Relaxed surfaces of SnTaW17V4As (I4mm)

Miller indices refer to the conventional cell with roughly a = 3.1 Å, c = 77.8 Å. A slab's termination, or an adsorbate's site, needn't be the most stable one. Unless it was free, the lattice is the bulk crystal's, which may come from another functional.

A (001) slab (1 As, 1 Sn, 1 Ta, 4 V and 17 W atoms), relaxed in r2SCAN with the first 18 atoms held:
24
Lattice="3.1482 0 0 0 3.1482 0 0 0 50.9817" pbc="T T F"
W 1.574 1.574 12.636
W 0 0 14.244
W 1.574 1.574 15.808
V 0 0 17.334
W 1.574 1.574 18.85
W 0 0 20.424
W 1.574 1.574 22.027
W 0 0 23.599
V 1.574 1.574 25.12
W 0 0 26.64
W 1.574 1.574 28.212
W 0 0 29.817
W 1.574 1.574 31.389
V 0 0 32.907
W 1.574 1.574 34.428
W 0 0 36.002
W 1.574 1.574 37.602
W 0 0 39.179
Sn 0 0 7.225
Ta 1.574 1.574 9.424
W 0 0 11.075
W 1.574 1.574 40.768
V 0 0 42.269
As 1.574 1.574 43.485

A (110) slab (5 As, 5 Sn, 5 Ta, 20 V and 85 W atoms, net moment 2.5 μB), relaxed in r2SCAN:
120
Lattice="4.4522 0 0 -2.2261 38.8557 0 0 0 23.8045" pbc="T T F"
Sn -0.002 1.155 6.165
As 2.228 35.356 6.763
Ta 2.225 2.334 7.295
W -0.001 3.858 7.381
W 2.224 5.336 7.522
W -0.002 6.923 7.508
W 2.225 8.446 7.549
W 2.224 11.435 7.528
W -0.001 12.992 7.506
W 2.225 14.572 7.507
W 0 16.126 7.519
W 0.001 19.134 7.52
W 2.227 20.683 7.506
W 0.001 22.275 7.507
W 2.227 23.819 7.521
W 2.228 26.814 7.526
W 0.002 28.364 7.506
W 2.228 29.921 7.496
W 0.002 31.479 7.513
W 2.229 32.961 7.512
V 0.001 34.495 7.451
V -0.001 9.943 7.565
V 2.226 17.627 7.558
V 0.002 25.328 7.558
Sn 2.222 0.231 9.335
Ta -0.003 2.057 9.446
As 0.004 35.941 9.512
W 2.223 3.683 9.638
W 0.003 33.157 9.648
V 2.228 34.689 9.617
W -0.003 5.248 9.676
W 2.224 6.845 9.695
W -0.002 8.4 9.702
V 2.225 9.917 9.698
W -0.001 11.423 9.687
W 2.225 12.981 9.673
W -0.001 14.565 9.671
W 2.226 16.12 9.681
V 0 17.628 9.684
W 2.226 19.136 9.682
W 0.001 20.691 9.672
W 2.227 22.274 9.672
W 0.001 23.831 9.684
V 2.228 25.336 9.688
W 0.002 26.849 9.69
W 2.228 28.402 9.677
W 0.002 29.997 9.679
W 2.229 31.551 9.7
Sn -0.01 0.186 11.902
Ta 2.218 1.986 11.902
W -0.003 3.597 11.902
W 2.222 5.186 11.902
W -0.002 6.796 11.902
W 2.224 8.382 11.902
V -0.001 9.905 11.902
W 2.224 11.414 11.902
W -0.001 12.979 11.902
W 2.225 14.564 11.902
W -0.001 16.124 11.902
V 2.226 17.629 11.902
W 0 19.133 11.902
W 2.227 20.692 11.902
W 0.001 22.276 11.902
W 2.227 23.837 11.902
V 0.002 25.346 11.902
W 2.228 26.853 11.902
W 0.002 28.424 11.902
W 2.228 30.022 11.902
W 0.003 31.619 11.902
W 2.229 33.213 11.902
V 0.002 34.775 11.902
As 2.229 35.956 11.902
W -0.003 5.248 14.128
W 2.224 6.845 14.11
W -0.002 8.4 14.103
V 2.225 9.917 14.106
W -0.001 11.423 14.117
W 2.225 12.981 14.131
W -0.001 14.565 14.133
W 2.226 16.12 14.123
V 0 17.628 14.12
W 2.226 19.136 14.123
W 0.001 20.691 14.133
W 2.227 22.274 14.133
W 0.001 23.831 14.121
V 2.228 25.336 14.116
W 0.002 26.849 14.115
W 2.228 28.402 14.127
W 0.002 29.997 14.126
W 2.229 31.551 14.105
W 2.223 3.683 14.166
W 0.003 33.157 14.157
V 2.228 34.689 14.187
As 0.004 35.941 14.292
Ta -0.003 2.057 14.358
Sn 2.222 0.231 14.469
V -0.001 9.943 16.24
V 2.226 17.627 16.247
V 0.002 25.328 16.247
W 2.224 5.336 16.283
W -0.002 6.923 16.296
W 2.225 8.446 16.255
W 2.224 11.435 16.276
W -0.001 12.992 16.298
W 2.225 14.572 16.298
W 0 16.126 16.285
W 0.001 19.134 16.285
W 2.227 20.683 16.298
W 0.001 22.275 16.298
W 2.227 23.819 16.284
W 2.228 26.814 16.279
W 0.002 28.364 16.299
W 2.228 29.921 16.308
W 0.002 31.479 16.291
W 2.229 32.961 16.292
W -0.001 3.858 16.424
V 0.001 34.495 16.353
Ta 2.225 2.334 16.51
As 2.228 35.356 17.041
Sn -0.002 1.155 17.64

A (114) slab (5 As, 5 Sn, 5 Ta, 20 V and 85 W atoms, net moment 2 μB), relaxed in r2SCAN with the first 50 atoms held:
120
Lattice="4.4522 0 0 2.2261 39.11 0 0 0 27.8541" pbc="T T F"
V 4.452 17.268 11.673
W 2.226 18.779 11.846
Sn 2.226 38.57 11.873
W 4.452 20.341 12.025
Ta 2.226 1.438 12.1
W 2.226 21.935 12.208
W 4.452 3.055 12.285
W 4.452 23.497 12.387
W 2.226 4.612 12.464
W 4.452 6.21 12.647
V 2.226 25.005 12.56
W 4.452 26.516 12.733
W 2.226 7.763 12.825
W 2.226 28.079 12.912
V 4.452 9.279 12.998
W 4.452 29.669 13.094
W 2.226 10.785 13.171
W 2.226 31.235 13.274
W 4.452 12.349 13.35
W 2.226 13.942 13.533
W 4.452 32.802 13.453
V 2.226 34.316 13.627
W 4.452 15.504 13.712
As 4.452 35.56 13.769
V 2.226 17.014 13.885
W 4.452 18.525 14.058
Sn 4.452 38.316 14.085
W 2.226 20.087 14.237
Ta 4.452 1.184 14.312
W 4.452 21.681 14.42
W 2.226 2.802 14.497
W 2.226 23.244 14.599
W 4.452 4.359 14.675
V 4.452 24.751 14.771
W 2.226 5.956 14.858
W 2.226 26.262 14.944
W 4.452 7.51 15.036
W 4.452 27.826 15.124
V 2.226 9.026 15.21
W 2.226 29.415 15.306
W 4.452 10.532 15.383
W 4.452 30.982 15.485
W 2.226 12.096 15.562
W 4.452 13.689 15.744
W 2.226 32.549 15.665
V 4.452 34.063 15.838
W 2.226 15.251 15.923
As 2.226 35.307 15.981
V 4.452 16.761 16.096
W 2.226 18.272 16.27
Sn 4.453 1.436 6.18
Ta 2.227 2.383 7.499
W 4.452 3.855 7.817
W 2.226 5.296 8.124
W 4.451 6.873 8.294
W 2.225 8.375 8.514
V 4.452 9.863 8.697
W 2.227 11.349 8.837
W 4.452 12.9 8.996
W 2.226 14.473 9.18
Sn 2.225 0.149 9.34
W 4.452 16.022 9.369
V 2.226 17.519 9.576
Ta 4.451 1.819 9.689
W 4.452 19.038 9.713
W 2.226 20.588 9.881
W 2.226 3.388 10.03
W 4.452 22.183 10.066
W 4.451 4.947 10.263
W 2.226 23.729 10.251
W 2.226 6.525 10.458
V 4.453 25.244 10.456
W 4.452 8.069 10.647
W 2.226 26.746 10.594
V 2.226 9.575 10.815
W 4.452 28.295 10.757
W 2.226 29.862 10.924
W 4.452 11.075 10.978
As 2.228 35.482 11.003
W 2.226 12.629 11.144
W 4.452 31.423 11.119
W 4.452 14.211 11.325
W 2.227 32.922 11.305
W 2.226 15.763 11.512
V 4.455 34.446 11.502
Ta 2.219 1.045 16.441
W 4.452 19.824 16.447
W 2.226 21.405 16.627
W 4.45 2.627 16.705
W 2.225 4.137 16.803
W 4.452 22.961 16.794
W 4.452 5.739 17.021
V 2.226 24.462 16.96
W 4.452 25.969 17.131
W 2.226 7.28 17.165
Sn 2.219 38.689 17.199
V 4.453 8.799 17.317
W 2.227 27.509 17.325
W 2.226 10.295 17.514
W 4.453 29.088 17.514
W 4.452 11.856 17.708
W 2.226 30.631 17.671
W 2.226 13.439 17.888
W 4.452 32.204 17.919
W 4.453 14.997 18.057
V 2.227 33.722 18.111
V 2.226 16.508 18.195
W 4.452 18.016 18.405
As 4.453 34.875 18.351
W 2.227 19.562 18.594
W 4.453 21.15 18.772
W 2.226 22.69 18.937
V 4.452 24.198 19.071
W 2.227 25.67 19.274
W 4.453 27.206 19.479
W 2.227 28.751 19.671
W 4.453 30.292 19.844
W 2.227 31.761 20.015
V 4.453 33.268 20.272
As 2.226 34.022 21.077

A (112) slab (5 As, 5 Sn, 5 Ta, 20 V and 85 W atoms, net moment 2.1 μB), relaxed in r2SCAN with the first 44 atoms held:
120
Lattice="4.4522 0 0 0 38.9195 0 0 0 25.8537" pbc="T T F"
W 2.226 22.17 10.952
W 0 23.739 11.042
V 2.226 25.254 11.129
W 0 26.773 11.216
W 2.226 28.344 11.306
W 0 29.941 11.397
W 2.226 31.516 11.487
W 0 33.09 11.577
V 2.226 34.612 11.665
As 0 35.862 11.736
Sn 0 38.631 11.895
Ta 2.226 1.7 12.009
W 0 3.325 12.102
W 2.226 4.889 12.192
W 0 6.495 12.284
W 2.226 8.056 12.373
V 0 9.579 12.46
W 2.226 11.093 12.547
W 0 12.664 12.637
W 2.226 14.265 12.729
W 0 15.835 12.819
V 2.226 17.352 12.906
W 0 18.871 12.993
W 2.226 20.44 13.083
W 0 22.042 13.174
W 2.226 23.612 13.264
V 0 25.127 13.351
W 2.226 26.645 13.438
W 0 28.217 13.528
W 2.226 29.814 13.62
W 0 31.388 13.71
W 2.226 32.963 13.8
V 0 34.484 13.887
As 2.226 35.734 13.959
Sn 2.226 38.504 14.117
Ta 0 1.572 14.231
W 2.226 3.198 14.324
W 0 4.762 14.414
W 2.226 6.368 14.506
W 0 7.929 14.595
V 2.226 9.452 14.683
W 0 10.965 14.769
W 2.226 12.537 14.859
W 0 14.138 14.951
Sn 0 1.233 6.227
Ta 2.226 2.308 7.452
W 0 3.823 7.62
W 2.226 5.291 7.828
W 0 6.883 7.899
W 2.226 8.401 8.032
V 0 9.902 8.132
W 2.226 11.4 8.19
W 0 12.961 8.261
W 2.226 14.547 8.356
W 0 16.106 8.461
V 2.226 17.614 8.588
W 0 19.137 8.635
W 2.226 20.694 8.709
W 0 22.299 8.798
W 2.226 23.852 8.896
V 0 25.374 9.014
As 2.226 35.592 8.951
W 2.226 26.881 9.066
W 0 28.437 9.142
W 2.226 30.01 9.218
Sn 2.226 0.096 9.335
W 0 31.579 9.325
W 2.226 33.084 9.422
V 0 34.622 9.532
Ta 0 1.874 9.624
W 2.226 3.515 9.853
W 0 5.081 9.975
W 2.226 6.675 10.077
W 0 8.226 10.177
V 2.226 9.744 10.261
W 0 11.252 10.34
W 2.226 12.815 10.418
W 0 14.407 10.51
W 2.226 15.97 10.612
V 0 17.489 10.701
W 2.226 19.008 10.784
W 0 20.575 10.863
W 2.226 15.699 15.029
V 0 17.219 15.111
W 2.226 18.736 15.2
W 0 20.301 15.301
W 2.226 21.89 15.393
W 0 23.454 15.472
V 2.226 24.963 15.553
W 0 26.478 15.639
W 2.226 28.029 15.745
W 0 29.617 15.843
W 2.226 31.168 15.914
W 0 32.76 16.068
V 2.226 34.292 16.17
Ta 2.226 1.551 16.369
As 0 35.47 16.362
W 0 3.146 16.54
W 2.226 4.661 16.551
W 0 6.274 16.677
W 2.226 7.819 16.734
V 0 9.345 16.799
W 2.226 10.85 16.912
W 0 12.419 17.015
W 2.226 14.009 17.104
W 0 15.576 17.178
V 2.226 17.09 17.224
Sn 0 0.187 17.272
W 0 18.606 17.35
W 2.226 20.159 17.455
W 0 21.756 17.548
W 2.226 23.306 17.626
V 0 24.822 17.675
W 2.226 26.306 17.795
W 0 27.85 17.912
W 2.226 29.403 18.017
W 0 30.953 18.1
W 2.226 32.427 18.189
V 0 33.946 18.354
As 2.226 34.756 19.105

A (116) slab (5 As, 5 Sn, 5 Ta, 20 V and 85 W atoms, net moment 2.6 μB), relaxed in r2SCAN with the first 71 atoms held:
120
Lattice="4.4522 0 0 0 39.4255 0 0 0 29.7877" pbc="T T F"
W 2.226 12.376 11.842
V 0 25.056 11.762
Sn 0 38.638 11.838
W 2.226 26.555 12.02
W 0 13.956 12.113
Ta 2.226 1.175 12.175
W 0 28.106 12.286
W 2.226 15.506 12.38
W 0 2.779 12.451
V 0 17.004 12.637
W 2.226 29.683 12.557
W 2.226 4.324 12.716
W 0 31.237 12.825
W 2.226 18.503 12.895
W 0 5.909 12.989
W 2.226 32.791 13.092
W 0 20.052 13.161
W 2.226 7.45 13.254
V 0 34.293 13.35
W 2.226 21.634 13.433
V 0 8.953 13.512
As 2.226 35.527 13.562
W 0 23.183 13.699
W 2.226 10.448 13.769
W 0 11.999 14.036
V 2.226 24.679 13.956
Sn 2.226 38.261 14.032
W 0 26.178 14.214
W 2.226 13.579 14.307
Ta 0 0.798 14.369
W 2.226 27.729 14.48
W 2.226 2.402 14.645
W 0 15.129 14.573
V 2.226 16.627 14.831
W 0 29.306 14.751
W 0 3.947 14.91
W 2.226 30.86 15.019
W 0 18.126 15.089
W 2.226 5.532 15.183
W 0 32.414 15.286
W 0 7.073 15.448
W 2.226 19.675 15.355
V 2.226 33.916 15.544
W 0 21.257 15.627
V 2.226 8.576 15.706
As 0 35.15 15.756
W 2.226 22.806 15.893
W 0 10.07 15.963
W 2.226 11.622 16.229
V 0 24.302 16.15
Sn 0 37.884 16.226
W 2.226 25.801 16.408
W 0 13.202 16.501
Ta 2.226 0.421 16.563
W 0 27.352 16.674
W 0 2.025 16.839
W 2.226 14.752 16.767
W 2.226 28.929 16.945
V 0 16.25 17.025
W 2.226 3.57 17.104
W 0 30.483 17.212
W 2.226 17.749 17.283
W 0 5.155 17.377
W 0 19.298 17.549
W 2.226 32.037 17.48
W 2.226 6.696 17.642
V 0 33.539 17.738
W 2.226 20.88 17.821
V 0 8.199 17.9
As 2.226 34.773 17.95
W 0 22.429 18.087
Sn 0 1.531 6.246
Ta 2.226 2.405 7.607
W 0 3.853 8.019
W 2.226 5.267 8.413
W 0 6.823 8.678
W 2.226 8.306 8.982
V 0 9.776 9.247
Sn 2.226 0.117 9.377
W 2.226 11.249 9.468
W 0 12.789 9.714
Ta 0 1.742 9.773
W 2.226 14.346 9.99
W 2.226 3.263 10.207
W 0 15.885 10.263
W 0 4.796 10.536
V 2.226 17.371 10.558
W 2.226 6.353 10.822
W 0 18.882 10.781
W 2.226 20.424 11.036
W 0 7.88 11.097
V 2.226 9.368 11.348
W 0 22.013 11.303
W 0 10.852 11.592
W 2.226 23.545 11.574
W 2.226 9.705 18.083
V 2.226 23.904 18.326
W 0 11.247 18.36
W 2.226 12.828 18.624
W 0 25.395 18.58
W 0 14.377 18.882
W 2.226 26.92 18.856
V 2.226 15.883 19.102
W 0 28.483 19.133
W 0 17.381 19.4
W 2.226 30.017 19.373
W 2.226 18.916 19.672
W 0 31.574 19.712
W 0 20.49 19.946
V 2.226 33.079 19.983
W 2.226 22.019 20.201
As 0 34.207 20.301
V 0 23.52 20.424
W 2.226 24.979 20.703
W 0 26.499 20.991
W 2.226 28.026 21.269
W 0 29.555 21.525
W 2.226 31.011 21.775
V 0 32.496 22.124
As 2.226 33.202 22.971

A (103) slab (4 As, 4 Sn, 4 Ta, 16 V and 68 W atoms, net moment 4.5 μB), relaxed in r2SCAN with the first 34 atoms held:
96
Lattice="3.1482 0 0 -1.5741 39.1416 0 0 0 27.2605" pbc="T T F"
W 1.574 13.108 11.441
W 0 27.17 11.564
W 0 2.04 11.681
V 1.574 16.178 11.814
W 0 30.324 11.948
W 0 5.192 12.065
W 1.574 19.248 12.187
V 0 33.402 12.322
V 0 8.259 12.437
W 1.574 22.402 12.57
W 0 11.326 12.81
W 1.574 25.418 12.937
Ta 1.574 0.234 13.048
W 0 14.479 13.193
W 1.574 28.569 13.32
W 1.574 3.406 13.433
W 0 17.497 13.56
W 1.574 31.7 13.7
W 1.574 6.554 13.816
W 0 20.651 13.943
As 1.574 34.455 14.035
W 1.574 9.574 14.183
V 0 23.718 14.316
Sn 1.574 37.209 14.37
W 1.574 12.728 14.566
W 0 26.79 14.689
W 0 1.66 14.807
V 1.574 15.798 14.939
W 0 29.944 15.073
W 0 4.812 15.19
W 1.574 18.868 15.312
V 0 33.022 15.447
V 0 7.879 15.562
W 1.574 22.022 15.696
As 1.574 34.995 7.511
W 1.574 32.442 7.687
W 1.574 7.468 7.769
Sn 1.574 38.109 7.759
W 0 21.359 7.892
W 1.574 10.03 8.065
V 0 24.432 8.144
W 1.574 13.492 8.483
W 0 2.517 8.636
W 0 27.521 8.592
V 1.574 16.599 8.773
W 0 30.719 8.814
W 0 5.654 8.934
W 1.574 19.663 9.073
V 0 33.788 9.167
V 0 8.633 9.459
W 1.574 22.76 9.454
W 0 11.707 9.633
Ta 1.574 0.741 9.68
W 1.574 25.812 9.786
W 0 14.848 10.04
W 1.574 28.95 10.158
W 1.574 3.828 10.26
W 0 17.892 10.424
W 1.574 32.077 10.601
W 1.574 6.927 10.723
W 0 21.017 10.845
As 1.574 34.859 10.915
W 1.574 9.974 11.107
Sn 1.574 37.754 11.089
V 0 24.096 11.212
W 0 10.97 15.912
W 1.574 25.042 16.022
W 0 14.094 16.269
Ta 0 38.931 16.256
W 1.574 3.059 16.543
W 1.574 28.151 16.45
W 0 17.144 16.653
W 1.574 31.232 16.823
W 1.574 6.184 16.948
W 0 20.253 17.139
W 1.574 9.225 17.326
V 0 23.336 17.327
As 1.574 33.906 17.338
W 1.574 12.363 17.737
V 1.574 15.44 17.918
W 0 26.357 17.858
W 0 1.376 17.959
W 0 29.456 18.23
W 0 4.484 18.29
Sn 1.574 37.397 18.309
W 1.574 18.434 18.434
V 0 32.337 18.542
V 0 7.469 18.61
W 1.574 21.84 18.731
W 0 10.581 18.878
W 1.574 24.381 18.998
W 0 14.042 19.308
W 1.574 27.803 19.404
W 1.574 2.797 19.599
W 0 16.61 19.591
Ta 1.574 0.236 19.787

A (109) slab (4 As, 4 Sn, 4 Ta, 16 V and 68 W atoms, net moment 5 μB), relaxed in r2SCAN with the first 37 atoms held:
96
Lattice="3.1482 0 0 -1.5741 41.3578 0 0 0 26.5831" pbc="T T F"
W 0 4.608 11.088
V 1.574 9.559 11.218
W 0 14.512 11.348
W 1.574 19.383 11.449
W 0 24.385 11.597
As 1.574 29.014 11.609
Ta 0 34.03 11.763
W 1.574 39.082 11.929
W 1.574 2.59 12.028
W 0 7.592 12.176
W 1.574 12.465 12.277
V 0 17.415 12.406
W 1.574 22.365 12.536
Sn 1.574 31.621 12.56
V 0 27.299 12.659
W 0 37.032 12.857
V 0 0.627 12.987
W 1.574 5.576 13.116
W 0 10.449 13.218
W 1.574 15.45 13.365
W 0 20.322 13.467
W 1.574 25.328 13.616
W 1.574 35.021 13.799
W 0 40.012 13.944
W 0 3.53 14.046
V 1.574 8.481 14.176
W 0 13.434 14.306
W 1.574 18.304 14.406
W 0 23.307 14.555
As 1.574 27.936 14.567
Ta 0 32.952 14.72
W 1.574 38.004 14.887
W 1.574 1.512 14.986
W 0 6.514 15.134
W 1.574 11.387 15.235
V 0 16.336 15.364
W 1.574 21.286 15.493
W 1.574 17.62 7.729
W 0 22.369 7.708
W 1.574 27.446 7.947
W 1.574 37.292 7.98
W 1.574 0.829 8.262
W 0 5.585 8.287
W 0 15.64 8.435
As 1.574 30 8.373
V 1.574 10.546 8.468
W 1.574 20.479 8.483
W 0 25.476 8.634
Ta 0 35.342 8.633
W 1.574 40.257 8.971
W 1.574 3.692 9.065
W 0 8.676 9.247
W 1.574 13.609 9.329
Sn 1.574 32.922 9.357
V 0 18.488 9.496
W 1.574 23.441 9.538
V 0 28.374 9.673
W 0 38.17 9.884
V 0 1.721 10.062
W 1.574 6.651 10.118
W 0 11.543 10.246
W 1.574 16.517 10.442
W 0 21.395 10.527
W 1.574 26.382 10.676
W 1.574 36.117 10.804
W 0 41.092 11.011
V 0 26.224 15.689
W 0 36 15.815
V 1.574 40.938 15.917
W 1.574 4.509 16.051
W 0 9.383 16.139
Sn 1.574 30.905 16.129
W 1.574 14.353 16.336
W 0 19.22 16.45
W 1.574 24.179 16.556
W 1.574 34.017 16.774
W 0 38.964 16.908
W 0 2.476 17.033
V 1.574 7.415 17.086
W 0 12.289 17.254
W 1.574 17.212 17.34
W 0 22.137 17.535
As 1.574 26.647 17.714
W 1.574 36.965 17.83
W 1.574 0.466 17.91
W 0 5.432 18.099
V 0 15.341 18.114
W 1.574 10.261 18.151
W 1.574 20.24 18.301
Ta 0 32.4 18.299
V 0 24.834 18.512
W 0 35.01 18.664
V 1.574 39.962 18.704
W 1.574 3.542 18.866
W 0 8.289 18.856
Sn 1.574 29.903 18.938

A (109) slab (4 As, 4 Sn, 4 Ta, 16 V and 68 W atoms, net moment 3.8 μB), relaxed in r2SCAN with the first 36 atoms held:
96
Lattice="3.1482 0 0 -1.5741 41.3578 0 0 0 26.5479" pbc="T T F"
W 0 31.934 11.163
As 1.574 36.563 11.176
Ta 1.574 0.221 11.329
W 0 5.273 11.495
W 1.574 10.139 11.594
W 0 15.141 11.742
W 1.574 20.014 11.844
V 0 24.964 11.973
W 1.574 29.914 12.102
Sn 1.574 39.169 12.126
V 0 34.848 12.225
W 1.574 3.223 12.423
V 0 8.176 12.554
W 1.574 13.124 12.683
W 0 17.998 12.784
W 1.574 22.999 12.932
W 0 27.871 13.033
W 1.574 32.877 13.182
W 0 1.212 13.365
W 1.574 6.203 13.51
W 0 11.079 13.612
V 1.574 16.03 13.742
W 0 20.982 13.872
W 1.574 25.853 13.973
W 0 30.856 14.121
As 1.574 35.485 14.133
Ta 0 40.501 14.287
W 0 4.195 14.453
W 1.574 9.061 14.552
W 0 14.062 14.7
W 1.574 18.936 14.801
V 0 23.885 14.93
W 1.574 28.835 15.06
Sn 1.574 38.091 15.084
V 0 33.769 15.183
W 1.574 2.145 15.381
W 0 3.441 7.553
W 1.574 8.376 7.83
W 0 13.124 7.867
V 1.574 18.078 8.048
W 0 23.05 8.143
As 1.574 37.729 8.139
Ta 1.574 1.494 8.259
W 1.574 27.919 8.265
W 0 32.981 8.383
W 0 6.447 8.535
W 1.574 11.233 8.643
W 0 16.203 8.822
W 1.574 21.136 8.9
Sn 1.574 40.402 8.87
V 0 26.1 9.066
W 1.574 31.065 9.13
V 0 36.067 9.28
W 1.574 4.358 9.44
V 0 9.267 9.631
W 1.574 14.189 9.697
W 0 19.071 9.821
W 1.574 24.082 9.957
W 0 28.967 10.049
W 1.574 33.97 10.192
W 0 2.319 10.388
W 1.574 7.28 10.578
W 0 12.153 10.681
V 1.574 17.09 10.815
W 0 22.047 10.935
W 1.574 26.931 11.043
V 0 7.115 15.485
W 1.574 12.053 15.614
W 0 16.933 15.721
W 1.574 21.915 15.86
W 0 26.785 15.975
W 1.574 31.77 16.129
W 0 0.133 16.335
W 1.574 5.115 16.475
W 0 10.015 16.601
V 1.574 14.955 16.669
W 0 19.881 16.854
W 1.574 24.746 16.94
W 0 29.709 17.095
As 1.574 34.312 17.27
Ta 0 39.542 17.304
W 0 3.063 17.413
W 1.574 7.988 17.467
W 0 12.978 17.65
W 1.574 17.797 17.762
V 0 22.742 17.844
W 1.574 27.657 18.028
Sn 1.574 37.152 18.029
V 0 32.475 18.111
W 1.574 1.103 18.168
V 0 6.115 18.254
W 1.574 11.087 18.426
W 0 15.86 18.46
W 1.574 20.929 18.642
W 0 25.744 18.765
W 1.574 30.708 18.912
